Relaxed structures: P-3m1 HfTe2(0001) on F-43m BeTe(110)

10 cells of HfTe2(0001) on 6 of BeTe(110), with [1-100] along [1-1-2]; the film is strained by +0.7% and −1.3% in the plane and +0.4% along its normal. The learned potential PET-MAD placed the film on the substrate, for up to three pairs of terminations. DFT then relaxed up to 6 Å on each side of the interface, with the rest of the substrate held and the rest of the film rigid, and the same atoms of each slab alone.

The interface (60 Be, 20 Hf and 100 Te atoms), relaxed in r2SCAN+rVV10:
180
Lattice="3.9915 5.6448 0 -15.966 11.2897 0 0 0 46.08" pbc="T T F"
Te 0.005 1.301 6.98
Te -7.978 6.946 6.98
Te -3.986 6.946 6.98
Te 0.005 6.946 6.98
Te -11.969 12.591 6.98
Te -7.978 12.591 6.98
Be -1.99 2.413 7.621
Be -9.974 8.058 7.621
Be -5.982 8.058 7.621
Be -1.99 8.058 7.621
Be -13.965 13.702 7.621
Be -9.974 13.702 7.621
Be 0.002 0.013 9.061
Te -5.985 4.237 9.144
Te -1.993 4.237 9.144
Te 1.998 4.237 9.144
Be -7.981 5.658 9.061
Be -3.989 5.658 9.061
Be 0.002 5.658 9.061
Te -13.968 9.882 9.144
Te -9.976 9.882 9.144
Te -5.985 9.882 9.144
Be -11.972 11.303 9.061
Be -7.981 11.303 9.061
Te 0.002 1.399 11.108
Be -1.994 2.812 11.134
Te -7.981 7.044 11.108
Te -3.989 7.044 11.108
Te 0.002 7.044 11.108
Be -9.977 8.457 11.134
Be -5.985 8.457 11.134
Be -1.994 8.457 11.134
Te -11.972 12.689 11.108
Te -7.981 12.689 11.108
Be -13.968 14.102 11.134
Be -9.977 14.102 11.134
Be 0 0 13.104
Te -5.987 4.234 13.104
Te -1.996 4.234 13.104
Te 1.996 4.234 13.104
Be -7.983 5.645 13.104
Be -3.991 5.645 13.104
Be 0 5.645 13.104
Te -13.97 9.879 13.104
Te -9.979 9.879 13.104
Te -5.987 9.879 13.104
Be -11.974 11.29 13.104
Be -7.983 11.29 13.104
Te 0 1.411 15.1
Be -1.996 2.822 15.1
Be 1.996 2.822 15.1
Te -7.983 7.056 15.1
Te -3.991 7.056 15.1
Te 0 7.056 15.1
Be -9.979 8.467 15.1
Be -5.987 8.467 15.1
Be -1.996 8.467 15.1
Te -11.974 12.701 15.1
Te -7.983 12.701 15.1
Be -9.979 14.112 15.1
Be 0 0 17.096
Te -5.987 4.234 17.096
Te -1.996 4.234 17.096
Te 1.996 4.234 17.096
Be -7.983 5.645 17.096
Be -3.991 5.645 17.096
Be 0 5.645 17.096
Te -13.97 9.879 17.096
Te -9.979 9.879 17.096
Te -5.987 9.879 17.096
Be -11.974 11.29 17.096
Be -7.983 11.29 17.096
Te 0 1.411 19.092
Be -1.996 2.822 19.092
Be 1.996 2.822 19.092
Te -7.983 7.056 19.092
Te -3.991 7.056 19.092
Te 0 7.056 19.092
Be -9.979 8.467 19.092
Be -5.987 8.467 19.092
Be -1.996 8.467 19.092
Te -11.974 12.701 19.092
Te -7.983 12.701 19.092
Be -9.979 14.112 19.092
Te -1.996 4.223 21.085
Te 1.997 4.225 21.095
Be -3.991 5.639 21.066
Be 0.002 5.638 21.066
Te -9.984 9.868 21.091
Te -5.992 9.864 21.092
Te -1.997 9.87 21.089
Be -11.976 11.288 21.069
Be -7.985 11.282 21.067
Be -3.996 11.281 21.066
Te -9.978 15.512 21.091
Be -11.969 16.929 21.067
Te 0.009 1.423 23.061
Be -1.991 2.823 23.101
Be 2 2.843 23.135
Te -7.996 7.063 23.061
Te -3.992 7.068 23.062
Te -0.001 7.062 23.064
Be -9.989 8.477 23.118
Be -5.998 8.471 23.122
Be -1.995 8.478 23.115
Te -11.976 12.719 23.065
Te -7.988 12.703 23.067
Be -9.976 14.124 23.121
Be -3.981 5.258 24.59
Be 0.009 5.257 24.604
Be -11.982 10.919 24.605
Be -7.992 10.898 24.608
Be -4.011 10.902 24.598
Be -11.965 16.557 24.602
Te -1.987 4.106 25.177
Te 2.009 4.141 25.22
Te -9.998 9.774 25.195
Te -6.002 9.754 25.207
Te -1.998 9.791 25.182
Te -9.974 15.417 25.199
Te -11.932 11.579 28.703
Te -8.314 13.262 28.711
Te -11.563 15.532 28.748
Te 0.802 2.544 28.76
Te 1.203 6.506 28.785
Te -5.528 7.047 28.82
Te -8.691 9.299 28.777
Te -5.11 11.003 28.808
Te -2.39 4.81 28.863
Te -1.96 8.732 28.872
Hf -0.497 0.665 30.519
Hf -0.092 4.614 30.547
Hf -10.049 7.457 30.515
Hf -13.257 9.701 30.457
Hf -9.652 11.399 30.468
Hf -12.868 13.651 30.481
Hf -3.681 2.924 30.6
Hf -6.855 5.192 30.591
Hf -3.277 6.884 30.625
Hf -6.452 9.146 30.562
Te -10.994 9.553 32.228
Te -14.164 11.773 32.235
Te -10.58 13.483 32.217
Te -1.386 2.733 32.307
Te 2.199 4.429 32.268
Te -0.988 6.682 32.341
Te -7.802 7.292 32.305
Te -4.211 8.982 32.342
Te -7.407 11.252 32.263
Te -4.602 5.008 32.356
Te 0.856 2.566 35.587
Te -2.337 4.824 35.587
Te 1.255 6.518 35.587
Te -5.53 7.082 35.587
Te -1.938 8.775 35.587
Te -8.723 9.34 35.587
Te -5.131 11.034 35.587
Te -11.917 11.598 35.587
Te -8.324 13.291 35.587
Te -11.517 15.549 35.587
Hf -0.467 0.686 37.342
Hf -3.66 2.944 37.342
Hf -0.068 4.637 37.342
Hf -6.854 5.202 37.342
Hf -3.261 6.895 37.342
Hf -10.047 7.46 37.342
Hf -6.455 9.153 37.342
Hf -13.24 9.718 37.342
Hf -9.648 11.411 37.342
Hf -12.841 13.669 37.342
Te -1.391 2.775 39.102
Te 2.201 4.468 39.102
Te -4.584 5.032 39.102
Te -0.992 6.726 39.102
Te -7.777 7.29 39.102
Te -4.185 8.984 39.102
Te -10.971 9.548 39.102
Te -7.378 11.242 39.102
Te -14.164 11.806 39.102
Te -10.571 13.5 39.102

The strained slab of P-3m1 HfTe2(0001) alone (20 Hf and 40 Te atoms), relaxed in r2SCAN+rVV10:
60
Lattice="3.9915 5.6448 0 -15.966 11.2897 0 0 0 24" pbc="T T F"
Te 0.838 2.548 6.831
Te -2.357 4.806 6.832
Te 1.236 6.499 6.831
Te -5.549 7.062 6.831
Te -1.956 8.757 6.832
Te -8.743 9.322 6.831
Te -5.151 11.016 6.831
Te -11.935 11.581 6.831
Te -8.343 13.274 6.831
Te -11.536 15.532 6.831
Hf -0.48 0.672 8.591
Hf -3.673 2.929 8.591
Hf -0.083 4.624 8.59
Hf -6.868 5.185 8.591
Hf -3.276 6.882 8.591
Hf -10.06 7.445 8.591
Hf -6.471 9.138 8.589
Hf -13.252 9.705 8.591
Hf -9.661 11.399 8.592
Hf -12.855 13.656 8.59
Te -1.409 2.756 10.345
Te 2.182 4.449 10.344
Te -4.603 5.014 10.345
Te -1.01 6.707 10.345
Te -7.797 7.271 10.345
Te -4.207 8.967 10.344
Te -10.989 9.53 10.345
Te -7.396 11.222 10.345
Te -14.182 11.789 10.344
Te -10.591 13.482 10.345
Te 0.868 2.584 13.654
Te -2.325 4.842 13.654
Te 1.267 6.536 13.654
Te -5.518 7.1 13.654
Te -1.926 8.794 13.654
Te -8.711 9.358 13.654
Te -5.119 11.052 13.654
Te -11.905 11.616 13.654
Te -8.312 13.31 13.654
Te -11.505 15.568 13.654
Hf -0.455 0.704 15.41
Hf -3.649 2.962 15.41
Hf -0.056 4.656 15.41
Hf -6.842 5.22 15.41
Hf -3.249 6.914 15.41
Hf -10.035 7.478 15.41
Hf -6.443 9.171 15.41
Hf -13.228 9.736 15.41
Hf -9.636 11.43 15.41
Hf -12.829 13.687 15.41
Te -1.379 2.793 17.169
Te 2.213 4.486 17.169
Te -4.572 5.051 17.169
Te -0.98 6.744 17.169
Te -7.766 7.309 17.169
Te -4.173 9.002 17.169
Te -10.959 9.567 17.169
Te -7.366 11.26 17.169
Te -14.152 11.825 17.169
Te -10.56 13.518 17.169
